Relaxed structures from a DFT study of N on O's site in amorphous InGaZnO4 of low density (4.75 g/cm³)

They can include metastable forms and reference structures, such as a clean host or a free molecule. Learned potentials proposed many of the starting structures, and made any amorphous part.

A periodic cell (Ga24In24NO95Zn24, charge +1), relaxed in r2SCAN:
168
Lattice="13.9184 0 0 0 13.9184 0 0 0 13.9184" pbc="T T T"
O 4.165 0.608 0.1
O 6.42 2.211 0.131
In 13.156 4.185 0.102
O 12.012 11.568 0.155
Ga 10.243 10.813 0.315
O 9.572 12.618 0.441
O 13.416 8.952 0.505
O 0.661 0.383 0.643
O 5.886 11.814 0.613
In 1.131 10.397 0.793
O 11.458 0.726 0.923
In 6.076 0.126 0.998
O 9.114 2.826 0.996
O 6.621 5.106 1.213
O 10.549 6.958 1.299
In 7.111 10.349 1.318
O 13.464 5.753 1.378
In 0.62 7.476 1.492
Ga 13.171 1.056 1.607
Zn 7.353 3.347 1.59
O 12.827 2.879 1.663
O 4.636 7.611 1.804
O 2.494 12.099 1.776
O 7.488 8.419 1.865
Zn 9.763 13.793 1.94
O 10.322 9.991 2.008
Zn 12.181 11.304 2.043
In 10.785 2.732 2.136
O 1.993 9.019 2.294
O 7.741 0.294 2.361
Zn 11.906 6.011 2.468
In 6.433 6.69 2.534
O 0.049 10.984 2.609
In 9.412 8.007 2.676
Ga 3.661 8.608 2.944
O 7.902 11.407 2.982
Ga 3.887 12.021 2.966
O 10.875 12.393 3
O 5.28 13.181 2.961
O 10.95 4.456 3.232
O 13.371 0.37 3.277
O 4.591 10.284 3.316
O 10.276 1.183 3.485
O 7.43 3.187 3.498
O 13.7 7.853 3.474
In 0.78 12.729 3.541
O 8.324 6.244 3.587
Ga 9.659 11.014 3.581
Ga 7.02 12.909 3.552
Zn 0.698 9.494 3.776
O 10.959 6.969 4.006
O 5.546 5.665 4.138
In 8.384 1.566 4.26
Ga 9.873 5.471 4.286
O 9.223 9.294 4.309
O 2.701 12.489 4.408
In 11.7 13.578 4.539
O 3.601 7.967 4.666
Zn 12.243 8.155 4.659
In 7.142 4.599 4.966
Ga 5.315 9.911 5.017
O 13.378 12.428 5.15
O 7.509 13.772 5.071
O 6.387 8.397 5.195
O 10.095 11.584 5.339
O 1.343 10.088 5.51
Ga 7.957 9.313 5.612
O 6.826 10.894 5.592
O 9.171 4.69 5.779
In 5.134 6.766 5.836
Ga 2.627 11.467 5.909
O 12.147 9.459 5.968
O 10.674 0.381 6.181
O 7.623 2.374 6.179
O 4.041 10.327 6.243
Zn 13.47 10.889 6.247
In 2.655 8.614 6.436
Ga 10.621 10.255 6.547
O 6.492 5.47 6.796
Zn 9.592 12.817 6.793
In 6.806 0.6 6.949
O 5.269 12.981 7.027
O 9.067 9.343 7.062
Ga 6.583 11.696 7.252
In 8.815 3.535 7.444
O 3.98 7.356 7.426
O 2.29 12.05 7.601
O 7.942 12.884 7.71
Zn 11.207 1.052 7.824
O 10.592 11.44 8.033
O 13.627 11.102 8.115
Zn 3.778 13.085 8.132
O 1.984 9.038 8.355
O 10.175 2.47 8.464
O 6.803 10.425 8.557
Zn 6.452 5.436 8.681
Zn 8.829 10.427 8.703
Ga 1.374 10.739 8.697
O 6.077 1.255 8.753
Zn 12.28 12.178 8.963
O 12.285 0.245 9.112
O 7.717 3.82 9.196
Zn 3.627 8.242 9.164
O 5.065 4.22 9.421
Ga 6.216 2.827 9.665
O 3.635 13.902 9.82
O 0.621 2.087 10.087
Zn 5.666 0.031 10.204
O 7.074 6.51 10.224
O 4.229 9.807 10.226
Ga 5.925 10.477 10.169
Zn 9.898 2.888 10.314
Zn 2.418 1.377 10.374
Ga 12.792 1.456 10.383
O 9.915 4.975 10.436
O 9.477 9.936 10.404
O 1.705 11.11 10.466
O 4.252 7.054 10.575
O 1.902 5.569 10.663
O 12.455 11.365 10.745
O 11.906 3.042 10.754
O 6.109 12.191 10.821
In 3.899 4.99 10.904
Zn 2.67 12.672 11.001
In 1.014 3.765 11.24
Ga 8.391 5.647 11.161
Ga 5.871 7.548 11.229
Ga 10.793 10.926 11.199
O 5.95 1.851 11.296
O 3.064 2.956 11.333
In 11.742 5.093 11.327
O 6.697 9.192 11.319
O 13.836 8.803 11.597
Zn 0.13 10.885 11.653
O 10.063 12.528 11.731
In 1.003 7.042 11.845
Zn 3.079 10.111 11.772
O 9.034 2.073 11.879
O 12.808 0.525 12.025
In 8.675 8.973 12.049
O 1.945 0.31 12.053
O 13.659 5.261 12.131
O 7.697 4.497 12.434
O 11.706 7.067 12.367
Ga 7.393 1.622 12.518
O 8.908 6.963 12.48
O 3.674 11.867 12.498
O 10.825 9.655 12.716
Zn 5.565 12.158 12.679
O 4.678 4.452 12.832
Zn 8.439 12.485 12.781
Ga 0.447 1.028 12.853
In 4.463 2.357 12.894
Ga 12.463 8.687 12.851
O 7.044 13.753 12.945
O 5.743 6.993 13.003
O 0.53 2.855 13.063
Zn 9.373 3.502 13.179
O 1.006 11.69 13.18
In 11.389 13.368 13.174
O 10.99 4.644 13.339
Ga 6.276 5.226 13.374
O 2.446 9.078 13.374
Ga 10.396 6.479 13.522
O 8.417 10.431 13.534
N 2.172 7.581 13.583
Zn 4.061 7.283 13.916
In 2.527 13.138 13.86

A periodic cell (Ga24In24NO95Zn24, charge +1), relaxed in HSE06:
168
Lattice="13.9184 0 0 0 13.9184 0 0 0 13.9184" pbc="T T T"
Zn 4.057 7.29 0.011
O 4.168 0.612 0.069
O 6.424 2.208 0.106
In 13.163 4.196 0.112
O 12.018 11.577 0.199
Ga 10.26 10.812 0.335
O 13.435 8.945 0.505
O 9.585 12.61 0.467
O 5.934 11.81 0.589
O 0.661 0.403 0.652
In 1.125 10.402 0.791
In 6.07 0.126 0.962
O 11.464 0.713 0.951
O 9.125 2.88 1.027
O 6.589 5.117 1.199
O 10.551 6.96 1.316
In 7.141 10.354 1.317
O 13.48 5.756 1.382
In 0.633 7.476 1.485
Ga 13.173 1.07 1.619
Zn 7.338 3.363 1.588
O 12.802 2.884 1.654
O 2.502 12.088 1.745
O 4.64 7.635 1.81
O 7.494 8.423 1.858
O 10.32 10.005 2.036
Zn 9.77 13.793 1.96
Zn 12.162 11.309 2.091
In 10.78 2.749 2.17
O 7.719 0.301 2.329
O 1.993 9.016 2.28
Zn 11.919 6.02 2.487
In 6.431 6.699 2.51
O 0.054 11 2.609
In 9.408 8.004 2.681
O 5.257 13.175 2.912
Ga 3.652 8.606 2.958
O 7.885 11.416 2.987
Ga 3.868 12.015 2.953
O 10.856 12.401 3.058
O 13.38 0.386 3.29
O 10.97 4.462 3.265
O 4.568 10.287 3.344
O 10.242 1.209 3.506
O 7.376 3.198 3.505
O 13.708 7.837 3.471
Ga 6.991 12.924 3.511
O 8.325 6.233 3.566
Ga 9.63 11.008 3.611
In 0.763 12.732 3.557
Zn 0.697 9.488 3.754
O 10.949 6.977 4.024
O 5.549 5.697 4.115
In 8.328 1.573 4.227
Ga 9.874 5.48 4.292
O 9.17 9.278 4.3
O 2.68 12.483 4.391
In 11.717 13.607 4.542
O 3.537 7.924 4.655
Zn 12.274 8.109 4.692
In 7.134 4.64 4.945
Ga 5.322 9.935 5.035
O 7.431 13.8 5.027
O 13.364 12.423 5.141
O 6.352 8.401 5.22
O 10.051 11.521 5.372
O 1.327 10.079 5.498
Ga 7.942 9.284 5.633
O 6.835 10.874 5.633
O 9.145 4.718 5.778
In 5.097 6.762 5.816
Ga 2.606 11.451 5.888
O 12.145 9.435 5.982
O 10.748 0.332 6.216
O 7.657 2.346 6.17
O 4.01 10.312 6.222
Zn 13.454 10.881 6.248
In 2.634 8.606 6.42
Ga 10.61 10.202 6.56
O 6.453 5.471 6.768
Zn 9.647 12.785 6.832
In 6.801 0.602 6.927
O 9.071 9.262 7.069
O 5.289 12.968 7.053
Ga 6.627 11.713 7.274
In 8.829 3.521 7.409
O 3.943 7.341 7.396
O 2.28 12.053 7.57
O 7.963 12.929 7.677
Zn 11.259 1.107 7.822
O 10.589 11.383 8.047
O 13.635 11.123 8.109
Zn 3.755 13.104 8.095
O 1.984 9.047 8.333
O 10.226 2.533 8.434
O 6.841 10.442 8.577
O 6.058 1.255 8.72
Zn 6.467 5.425 8.664
Zn 8.855 10.33 8.723
Ga 1.378 10.744 8.679
Zn 12.284 12.178 8.976
O 12.287 0.258 9.133
O 7.72 3.796 9.142
Zn 3.624 8.228 9.142
O 5.073 4.214 9.412
Ga 6.218 2.819 9.63
O 3.609 13.904 9.795
O 0.607 2.106 10.11
Zn 5.643 0.031 10.172
O 7.094 6.508 10.216
O 4.255 9.765 10.243
Ga 5.935 10.467 10.171
Zn 9.897 2.922 10.292
Zn 2.406 1.384 10.371
Ga 12.783 1.465 10.41
O 9.505 9.915 10.439
O 1.721 11.106 10.446
O 9.925 5.005 10.451
O 4.28 7.022 10.528
O 1.913 5.563 10.695
O 12.463 11.351 10.748
O 11.897 3.051 10.762
O 6.08 12.188 10.803
In 3.906 4.979 10.883
Zn 2.663 12.679 10.998
Ga 8.409 5.683 11.179
Ga 5.876 7.543 11.207
Ga 10.811 10.918 11.229
O 5.953 1.85 11.27
O 3.064 2.954 11.335
In 1.025 3.768 11.258
In 11.743 5.09 11.341
O 6.717 9.18 11.312
O 13.842 8.777 11.602
Zn 0.152 10.865 11.633
Zn 3.086 10.116 11.771
O 10.097 12.52 11.771
O 9.021 2.104 11.866
In 1.002 7.027 11.863
O 1.929 0.31 12.055
O 12.8 0.549 12.059
O 13.658 5.257 12.129
In 8.679 8.98 12.067
O 7.714 4.535 12.444
O 11.72 7.062 12.387
Ga 7.389 1.621 12.49
O 8.933 6.987 12.496
O 3.669 11.876 12.493
O 10.853 9.661 12.742
Zn 5.559 12.155 12.666
O 4.689 4.44 12.8
Zn 8.464 12.501 12.808
Ga 0.45 1.045 12.865
In 4.477 2.358 12.874
Ga 12.476 8.679 12.859
O 7.056 13.757 12.925
O 5.723 6.989 12.979
O 0.532 2.872 13.076
Zn 9.373 3.505 13.19
O 1.013 11.679 13.175
In 11.413 13.36 13.209
O 11.002 4.652 13.347
Ga 6.268 5.232 13.358
O 2.419 9.062 13.366
Ga 10.412 6.483 13.538
O 8.444 10.423 13.547
N 2.166 7.597 13.576
In 2.523 13.138 13.849

A periodic cell (Ga24In24NO95Zn24, net moment 1 μB), relaxed in r2SCAN:
168
Lattice="13.9184 0 0 0 13.9184 0 0 0 13.9184" pbc="T T T"
O 4.182 0.547 0.033
O 6.415 2.194 0.125
In 13.235 4.238 0.154
N 2.091 6.733 0.23
Ga 10.327 10.718 0.423
O 12.215 11.517 0.435
O 9.73 12.516 0.512
O 0.545 0.265 0.648
O 13.308 8.719 0.633
O 5.874 11.837 0.588
In 0.388 10.54 0.82
In 6.076 0.143 0.973
O 11.414 0.692 0.98
O 9.058 2.831 0.995
O 6.611 5.172 1.163
O 10.45 7 1.29
In 7.029 10.345 1.324
O 13.347 5.733 1.52
Ga 13.136 1.082 1.605
O 12.771 2.889 1.642
Zn 7.307 3.404 1.575
In 0.677 7.365 1.703
O 4.7 7.934 1.666
O 7.503 8.438 1.832
O 2.411 12.405 1.944
Zn 9.742 13.821 1.961
In 10.741 2.784 2.111
O 1.934 9.229 2.135
O 10.361 10.037 2.17
O 7.782 0.312 2.328
Zn 11.75 5.99 2.438
In 6.348 6.774 2.45
Zn 11.99 11.421 2.396
In 9.374 8.028 2.724
Ga 3.61 8.825 2.801
O 13.827 11.085 2.782
O 5.288 13.312 2.936
O 7.821 11.419 2.989
Ga 3.855 12.204 3.047
O 10.685 12.514 3.215
O 13.375 0.492 3.306
O 10.84 4.468 3.275
O 4.573 10.461 3.327
O 10.278 1.303 3.546
O 7.346 3.238 3.492
Ga 7.011 12.968 3.526
O 8.272 6.276 3.614
In 0.821 12.862 3.557
O 13.902 7.872 3.665
Zn 0.803 9.592 3.748
Ga 9.517 11.03 3.714
O 5.484 5.725 4.035
O 10.952 7.013 4.02
In 8.352 1.64 4.244
Ga 9.83 5.533 4.338
O 9.102 9.279 4.345
O 3.55 8.116 4.511
O 2.728 12.664 4.52
In 11.726 13.785 4.57
Zn 12.318 8.138 4.657
In 7.1 4.703 4.931
Ga 5.291 9.966 5.012
O 7.481 13.832 5.04
O 6.319 8.423 5.222
O 13.365 12.568 5.158
O 1.325 10.238 5.495
O 9.939 11.486 5.472
O 6.841 10.883 5.636
In 5.015 6.796 5.729
Ga 7.91 9.268 5.714
O 9.111 4.794 5.833
O 12.158 9.504 5.916
Ga 2.649 11.552 5.945
O 7.637 2.414 6.17
O 4.013 10.354 6.24
Zn 13.429 10.994 6.209
O 10.715 0.374 6.274
In 2.564 8.668 6.315
Ga 10.61 10.169 6.586
O 6.367 5.517 6.746
In 6.825 0.642 6.934
Zn 9.677 12.791 6.893
O 9.1 9.185 7.112
O 5.322 12.976 7.05
O 3.781 7.307 7.256
Ga 6.69 11.743 7.267
In 8.805 3.572 7.451
O 2.293 12.136 7.625
O 7.99 12.985 7.715
Zn 11.219 1.073 7.918
O 13.625 11.151 8.085
O 10.606 11.347 8.099
Zn 3.839 13.076 8.161
O 1.954 9.081 8.266
O 10.181 2.516 8.462
O 6.971 10.454 8.541
Ga 1.385 10.78 8.641
O 6.087 1.278 8.732
Zn 6.362 5.499 8.656
Zn 8.93 10.292 8.768
Zn 3.623 8.275 9.017
Zn 12.296 12.15 9.035
O 12.279 0.222 9.196
O 7.718 3.865 9.195
O 5.06 4.179 9.38
Ga 6.244 2.836 9.662
O 3.651 0.01 9.829
O 4.297 9.932 9.884
O 4.477 6.952 10.135
Ga 5.992 10.511 10.088
Zn 5.691 0.046 10.179
O 0.608 2.109 10.217
O 7.16 6.559 10.152
Zn 9.892 2.904 10.321
Zn 2.397 1.365 10.402
O 1.736 11.118 10.409
Ga 12.789 1.443 10.469
O 9.946 4.971 10.46
O 9.54 9.853 10.502
O 11.863 2.995 10.809
O 12.522 11.27 10.786
O 6.174 12.215 10.782
In 3.955 5.009 10.875
O 1.989 5.613 10.855
Zn 2.684 12.674 10.974
Ga 8.395 5.643 11.12
Ga 5.868 7.554 11.125
O 5.988 1.819 11.284
O 3.086 2.928 11.32
O 6.658 9.225 11.302
Ga 10.865 10.841 11.283
In 1.081 3.805 11.369
In 11.762 5.05 11.388
Zn 3.258 10.116 11.562
Zn 0.241 10.687 11.588
O 13.899 8.713 11.786
O 10.185 12.46 11.828
O 9.039 2.066 11.875
O 1.952 0.245 12.1
O 12.837 0.504 12.1
In 1.373 7.166 12.147
In 8.601 8.962 12.111
O 13.648 5.225 12.204
O 11.579 7.026 12.338
O 7.692 4.495 12.397
O 3.049 8.453 12.367
O 3.739 11.853 12.421
Ga 7.413 1.603 12.52
O 8.82 6.955 12.505
Zn 5.623 12.183 12.635
O 4.731 4.393 12.761
O 10.917 9.655 12.847
Ga 0.494 1.029 12.899
In 4.468 2.323 12.86
O 5.671 6.967 12.87
Ga 12.46 8.507 12.914
Zn 8.55 12.46 12.874
O 7.148 13.726 12.975
O 0.632 2.838 13.186
Zn 9.343 3.505 13.168
O 1.143 11.474 13.168
Ga 6.262 5.263 13.314
In 11.525 13.271 13.278
O 10.937 4.638 13.399
Ga 10.297 6.439 13.532
O 8.456 10.406 13.612
Zn 3.94 7.472 13.818
In 2.561 12.998 13.857

A periodic cell (Ga24In24NO95Zn24, net moment 1 μB), relaxed in HSE06:
168
Lattice="13.9184 0 0 0 13.9184 0 0 0 13.9184" pbc="T T T"
O 4.189 0.551 0.013
O 6.419 2.188 0.108
In 13.238 4.242 0.162
N 2.075 6.743 0.235
Ga 10.345 10.713 0.424
O 12.218 11.519 0.448
O 9.739 12.504 0.527
O 13.33 8.718 0.625
O 5.925 11.828 0.57
O 0.539 0.29 0.666
In 0.39 10.536 0.821
In 6.076 0.138 0.945
O 11.417 0.673 1.004
O 9.065 2.874 1.027
O 6.584 5.176 1.159
O 10.436 6.988 1.307
In 7.078 10.352 1.316
O 13.343 5.725 1.531
Ga 13.129 1.098 1.621
O 12.733 2.894 1.629
Zn 7.293 3.413 1.584
In 0.666 7.357 1.709
O 4.693 7.939 1.681
O 7.499 8.442 1.839
O 2.41 12.419 1.931
Zn 9.745 13.809 1.978
O 1.932 9.216 2.136
In 10.726 2.792 2.153
O 10.355 10.04 2.176
O 7.768 0.311 2.306
In 6.336 6.781 2.428
Zn 11.988 11.416 2.406
Zn 11.742 5.98 2.454
In 9.364 8.018 2.73
Ga 3.601 8.821 2.817
O 13.838 11.094 2.769
O 5.275 13.299 2.895
O 7.82 11.426 2.989
Ga 3.84 12.204 3.042
O 10.691 12.51 3.244
O 13.383 0.511 3.321
O 10.85 4.463 3.318
O 4.545 10.462 3.351
O 7.314 3.243 3.509
In 0.815 12.87 3.546
Ga 6.992 12.974 3.497
O 10.249 1.307 3.564
O 8.275 6.265 3.61
O 13.897 7.862 3.663
Zn 0.794 9.586 3.735
Ga 9.508 11.022 3.719
O 5.486 5.755 4.021
O 10.942 7.013 4.039
In 8.313 1.637 4.228
O 9.069 9.27 4.331
Ga 9.831 5.538 4.357
O 3.517 8.093 4.513
O 2.71 12.66 4.508
In 11.74 13.789 4.569
Zn 12.332 8.099 4.691
In 7.094 4.737 4.911
Ga 5.29 9.977 5.026
O 7.419 13.849 5.009
O 13.365 12.553 5.13
O 6.296 8.429 5.251
O 1.32 10.221 5.486
O 9.918 11.45 5.479
In 4.994 6.798 5.716
Ga 7.901 9.259 5.719
O 6.839 10.873 5.652
O 9.088 4.812 5.844
O 12.154 9.489 5.926
Ga 2.628 11.54 5.926
O 7.675 2.375 6.171
O 3.991 10.349 6.229
Zn 13.425 10.987 6.204
O 10.788 0.335 6.297
In 2.559 8.666 6.312
Ga 10.604 10.144 6.59
O 6.337 5.514 6.718
In 6.822 0.637 6.923
Zn 9.711 12.773 6.896
O 9.1 9.153 7.107
O 5.335 12.973 7.073
O 3.759 7.294 7.237
Ga 6.712 11.754 7.268
In 8.818 3.552 7.426
O 2.287 12.135 7.601
O 8.008 13.004 7.678
Zn 11.265 1.116 7.913
O 13.638 11.169 8.075
O 10.611 11.323 8.094
Zn 3.813 13.104 8.128
O 1.953 9.084 8.252
O 10.209 2.548 8.445
O 6.998 10.476 8.548
Zn 6.378 5.471 8.636
Ga 1.39 10.781 8.63
O 6.068 1.272 8.71
Zn 8.951 10.26 8.772
Zn 3.626 8.256 9.002
Zn 12.312 12.156 9.038
O 7.701 3.843 9.139
O 12.291 0.238 9.209
O 5.053 4.173 9.375
Ga 6.232 2.826 9.633
O 3.625 0.012 9.813
O 4.318 9.902 9.878
O 7.16 6.545 10.148
Ga 6.001 10.505 10.078
Zn 5.668 0.045 10.162
O 0.6 2.128 10.24
O 4.465 6.941 10.152
Zn 9.896 2.919 10.31
Zn 2.389 1.376 10.407
O 1.747 11.118 10.396
Ga 12.786 1.449 10.491
O 9.947 4.99 10.465
O 9.557 9.86 10.519
O 11.854 2.998 10.809
O 12.531 11.256 10.776
O 6.146 12.209 10.771
In 3.952 4.998 10.863
O 1.993 5.606 10.894
Zn 2.678 12.68 10.98
Ga 8.409 5.674 11.135
Ga 5.869 7.543 11.116
O 5.986 1.821 11.265
O 3.083 2.928 11.335
O 6.671 9.212 11.283
Ga 10.885 10.841 11.301
In 1.084 3.806 11.395
In 11.753 5.042 11.399
Zn 3.271 10.117 11.543
Zn 0.256 10.684 11.579
O 0.001 8.702 11.788
O 9.023 2.092 11.871
O 10.221 12.459 11.858
O 1.936 0.243 12.11
O 12.832 0.525 12.13
In 1.407 7.183 12.148
In 8.598 8.974 12.099
O 13.629 5.193 12.206
O 7.708 4.534 12.412
O 11.6 7.021 12.355
O 3.047 8.474 12.386
O 3.728 11.857 12.427
Ga 7.404 1.601 12.499
O 8.849 6.987 12.5
Zn 5.614 12.172 12.628
O 4.744 4.388 12.736
Ga 0.495 1.043 12.918
In 4.479 2.328 12.853
O 5.676 6.97 12.862
Ga 12.48 8.503 12.909
O 10.952 9.661 12.853
Zn 8.576 12.48 12.887
O 7.156 13.728 12.957
O 0.641 2.849 13.21
Zn 9.336 3.51 13.185
O 1.132 11.48 13.18
Ga 6.258 5.268 13.308
In 11.544 13.27 13.306
O 10.929 4.652 13.396
Ga 10.31 6.451 13.538
O 8.484 10.391 13.608
Zn 3.949 7.497 13.826
In 2.558 13.001 13.852

A periodic cell (Ga24In24NO95Zn24, charge -1), relaxed in r2SCAN:
168
Lattice="13.9184 0 0 0 13.9184 0 0 0 13.9184" pbc="T T T"
O 6.356 2.179 0.094
N 1.846 6.25 0.277
In 0.399 4.485 0.443
Ga 10.327 10.766 0.447
O 12.221 11.524 0.451
O 9.786 12.598 0.525
O 0.635 0.256 0.646
O 5.826 11.853 0.606
O 13.27 8.693 0.708
In 0.348 10.508 0.794
In 6.06 0.154 0.97
O 11.524 0.783 0.979
O 9.035 2.634 0.967
O 6.599 5.119 1.144
O 10.409 7.163 1.296
O 12.997 2.997 1.363
In 7.009 10.39 1.356
Ga 13.271 1.198 1.565
Zn 7.321 3.343 1.553
O 4.575 7.747 1.664
In 10.899 2.912 1.774
O 13.402 5.715 1.82
In 0.713 7.361 1.757
Zn 9.78 0.039 1.935
O 7.413 8.467 1.884
O 2.453 12.387 1.929
O 1.944 9.215 2.128
O 10.359 10.102 2.198
O 7.787 0.346 2.303
Zn 11.681 6.049 2.328
In 6.309 6.723 2.428
Zn 12.001 11.481 2.427
O 13.849 11.13 2.749
In 9.309 8.066 2.772
Ga 3.628 8.818 2.766
O 7.832 11.466 2.989
Ga 3.898 12.196 3.029
O 5.307 13.34 2.957
O 10.763 4.487 3.085
O 10.698 12.6 3.216
O 13.481 0.611 3.28
O 4.624 10.446 3.27
O 10.381 1.439 3.431
O 7.319 3.229 3.472
In 0.86 12.911 3.496
Ga 7.045 13.028 3.525
O 8.244 6.272 3.584
Zn 0.806 9.654 3.733
Ga 9.528 11.091 3.708
O 0.047 7.926 3.759
O 10.923 7.019 4.021
O 5.476 5.71 4.068
In 8.466 1.706 4.182
Ga 9.829 5.509 4.25
O 9.09 9.332 4.361
In 11.771 0.009 4.493
O 3.666 8.22 4.526
O 2.756 12.677 4.493
Zn 12.318 8.126 4.642
In 7.11 4.683 4.926
Ga 5.256 9.907 4.996
O 7.594 13.888 5.015
O 13.37 12.629 5.082
O 6.345 8.413 5.283
O 1.33 10.277 5.485
O 9.928 11.518 5.466
O 6.804 10.889 5.618
Ga 7.906 9.313 5.736
O 9.15 4.762 5.763
In 5.055 6.79 5.77
O 12.143 9.55 5.868
Ga 2.65 11.577 5.926
O 7.668 2.446 6.131
Zn 13.41 11.055 6.146
O 10.764 0.436 6.241
O 4.015 10.386 6.24
In 2.561 8.692 6.291
Ga 10.608 10.203 6.577
O 6.425 5.515 6.762
Zn 9.698 12.856 6.835
In 6.866 0.668 6.893
O 5.342 13.019 6.995
O 9.097 9.238 7.133
O 3.748 7.3 7.232
Ga 6.684 11.759 7.241
In 8.84 3.581 7.418
O 2.289 12.152 7.61
O 8.007 12.988 7.679
Zn 11.238 1.089 7.924
O 13.62 11.193 8.029
O 10.602 11.391 8.083
Zn 3.858 13.077 8.1
O 1.937 9.088 8.234
O 10.235 2.566 8.448
O 6.946 10.488 8.546
Ga 1.365 10.787 8.613
O 6.112 1.288 8.699
Zn 6.428 5.509 8.675
Zn 8.923 10.375 8.774
Zn 3.58 8.256 9.011
Zn 12.284 12.136 9.029
O 12.241 0.206 9.231
O 7.761 3.845 9.178
O 5.116 4.216 9.386
Ga 6.26 2.838 9.654
O 3.644 13.869 9.786
O 4.265 9.884 9.928
Zn 5.672 0.042 10.133
O 4.459 6.958 10.128
Ga 5.952 10.501 10.092
O 0.572 2.068 10.234
O 7.166 6.588 10.169
Zn 2.368 1.297 10.336
Zn 9.843 2.945 10.307
O 1.713 11.063 10.39
Ga 12.758 1.404 10.525
O 9.498 9.943 10.532
O 9.96 4.955 10.652
In 3.926 5.012 10.843
O 1.951 5.606 10.833
O 12.533 11.214 10.754
O 6.132 12.214 10.764
O 11.783 2.903 10.903
Zn 2.728 12.579 10.942
O 3.122 2.894 11.114
O 5.922 1.789 11.248
Ga 8.385 5.676 11.171
Ga 5.835 7.537 11.161
In 1.108 3.77 11.329
O 6.614 9.226 11.334
Ga 10.884 10.851 11.318
Zn 3.238 9.981 11.629
Zn 0.239 10.588 11.571
O 8.928 2.057 11.816
In 11.723 4.836 11.775
O 13.821 8.65 11.854
O 10.264 12.496 11.864
O 2.013 0.184 12.049
In 8.566 9.033 12.134
O 12.949 0.531 12.17
O 7.553 4.503 12.349
O 13.675 5.053 12.335
In 1.267 7.058 12.253
O 3.741 11.752 12.413
Ga 7.327 1.566 12.487
O 11.557 6.921 12.5
O 8.722 7.024 12.541
O 2.902 8.374 12.502
Zn 5.614 12.175 12.633
In 4.336 2.273 12.795
O 4.598 4.337 12.77
Ga 0.642 1.069 12.912
O 5.519 6.891 12.864
O 10.893 9.657 12.875
Zn 8.616 12.542 12.887
Ga 12.396 8.446 13.002
O 7.126 13.691 12.965
O 1.128 11.431 13.149
O 1.174 2.808 13.232
Zn 9.105 3.478 13.162
Ga 6.135 5.205 13.314
In 11.609 13.308 13.319
O 10.581 4.642 13.589
Ga 10.144 6.456 13.6
O 8.455 10.47 13.654
In 2.572 12.925 13.827
O 4.17 0.499 13.91
Zn 3.684 7.193 13.888
